Relaxed structures: Fd-3m C(100) on Im-3 IrP3(100)

10 cells of C(100) on 1 of IrP3(100), with [01-2] along [001]; the film is strained by +0.8% and +0.8% in the plane and −0.1% along its normal. The learned potential PET-MAD placed the film on the substrate, for up to three pairs of terminations. DFT then relaxed up to 6 Å on each side of the interface, with the rest of the substrate held and the rest of the film rigid, and the same atoms of each slab alone.

The strained slab of Fd-3m C(100) alone (C160H20), relaxed in r2SCAN+rVV10:
180
Lattice="8.0195 0 0 0 8.0195 0 0 0 28" pbc="T T F"
C 5.395 0.149 6.946
C 5.837 1.466 6.943
C 0.584 1.748 6.947
C 1.024 3.066 6.944
C 3.791 3.351 6.943
C 4.232 4.669 6.946
C 7 4.953 6.942
C 7.44 6.271 6.947
C 2.189 6.561 6.947
C 2.63 7.878 6.95
C 4.013 0.003 7.615
C 1.606 0.803 7.613
C 7.219 1.607 7.611
C 4.814 2.409 7.611
C 2.408 3.209 7.613
C 0.004 4.012 7.613
C 5.617 4.811 7.611
C 3.21 5.615 7.613
C 0.805 6.416 7.612
C 6.417 7.22 7.611
C 6.904 0.377 8.554
C 4.327 1.235 8.556
C 2.092 1.978 8.555
C 7.538 2.836 8.554
C 5.302 3.581 8.555
C 2.725 4.44 8.555
C 0.491 5.187 8.556
C 5.932 6.043 8.555
C 3.695 6.792 8.555
C 1.121 7.646 8.556
C 5.616 0.808 9.425
C 0.806 2.412 9.425
C 4.014 4.011 9.423
C 7.22 5.61 9.425
C 2.408 7.218 9.426
C 0.002 0.003 9.477
C 3.209 1.609 9.478
C 6.42 3.209 9.475
C 1.609 4.812 9.478
C 4.812 6.416 9.477
C 2.81 0.397 10.337
C 0.405 1.213 10.338
C 6.016 2.005 10.341
C 3.615 2.816 10.339
C 1.204 3.607 10.343
C 6.821 4.414 10.342
C 4.411 5.207 10.34
C 2.008 6.021 10.34
C 7.62 6.811 10.337
C 5.217 7.627 10.337
C 4.013 0.002 11.229
C 1.607 0.804 11.229
C 7.22 1.606 11.229
C 4.814 2.408 11.229
C 2.409 3.21 11.229
C 0.003 4.012 11.229
C 5.617 4.814 11.229
C 3.211 5.615 11.229
C 0.805 6.417 11.229
C 6.418 7.219 11.229
C 6.819 0.403 12.117
C 4.413 1.205 12.117
C 2.008 2.007 12.117
C 7.621 2.809 12.117
C 5.215 3.611 12.117
C 2.81 4.413 12.117
C 0.404 5.215 12.117
C 6.017 6.016 12.117
C 3.612 6.819 12.117
C 1.206 7.62 12.117
C 0.003 0.002 13.006
C 5.617 0.804 13.006
C 3.211 1.606 13.006
C 0.805 2.408 13.006
C 6.418 3.21 13.006
C 4.013 4.012 13.006
C 1.607 4.814 13.006
C 7.22 5.615 13.006
C 4.814 6.417 13.006
C 2.409 7.219 13.006
C 2.81 0.403 13.895
C 0.404 1.205 13.895
C 6.017 2.007 13.895
C 3.612 2.809 13.895
C 1.206 3.611 13.895
C 6.819 4.413 13.895
C 4.413 5.215 13.895
C 2.008 6.016 13.895
C 7.621 6.819 13.895
C 5.215 7.62 13.895
C 4.013 0.002 14.783
C 1.607 0.804 14.783
C 7.22 1.606 14.783
C 4.814 2.408 14.783
C 2.409 3.21 14.783
C 0.003 4.012 14.783
C 5.617 4.814 14.783
C 3.211 5.615 14.783
C 0.805 6.417 14.783
C 6.418 7.219 14.783
C 6.819 0.403 15.672
C 4.413 1.205 15.672
C 2.008 2.007 15.672
C 7.621 2.809 15.672
C 5.215 3.611 15.672
C 2.81 4.413 15.672
C 0.404 5.215 15.672
C 6.017 6.016 15.672
C 3.612 6.819 15.672
C 1.206 7.62 15.672
C 0.003 0.002 16.556
C 5.616 0.804 16.556
C 3.21 1.606 16.556
C 0.805 2.408 16.556
C 6.418 3.209 16.556
C 4.012 4.011 16.556
C 1.607 4.813 16.556
C 7.22 5.615 16.556
C 4.814 6.417 16.556
C 2.409 7.219 16.556
C 2.81 0.403 17.443
C 0.404 1.205 17.443
C 6.018 2.007 17.443
C 3.612 2.809 17.443
C 1.206 3.611 17.443
C 6.819 4.413 17.443
C 4.414 5.215 17.443
C 2.008 6.016 17.443
C 7.621 6.818 17.443
C 5.215 7.62 17.443
C 4.012 -0.001 18.325
C 1.606 0.801 18.325
C 7.22 1.603 18.325
C 4.814 2.405 18.325
C 2.408 3.207 18.325
C 0.002 4.009 18.325
C 5.616 4.811 18.325
C 3.21 5.613 18.325
C 0.804 6.415 18.325
C 6.418 7.217 18.325
C 6.818 0.397 19.223
C 4.412 1.199 19.223
C 2.006 2.001 19.223
C 7.62 2.803 19.223
C 5.214 3.605 19.223
C 2.808 4.407 19.223
C 0.403 5.209 19.223
C 6.016 6.011 19.223
C 3.61 6.813 19.223
C 1.204 7.615 19.223
C 0.051 0.142 20.056
C 5.664 0.944 20.056
C 3.258 1.746 20.056
C 0.853 2.548 20.056
C 6.466 3.35 20.056
C 4.06 4.152 20.056
C 1.654 4.954 20.056
C 7.268 5.756 20.056
C 4.862 6.558 20.056
C 2.456 7.359 20.056
H 2.771 0.295 20.314
H 0.365 1.097 20.314
H 5.978 1.899 20.314
H 3.572 2.701 20.314
H 1.167 3.503 20.314
H 6.78 4.305 20.314
H 4.374 5.107 20.314
H 1.968 5.909 20.314
H 7.582 6.711 20.314
H 5.176 7.513 20.314
H 5.536 0.56 21.069
H 3.13 1.362 21.069
H 0.724 2.164 21.069
H 6.338 2.966 21.069
H 3.932 3.768 21.069
H 1.526 4.57 21.069
H 7.139 5.372 21.069
H 4.734 6.173 21.069
H 2.328 6.975 21.069
H 7.941 7.777 21.069
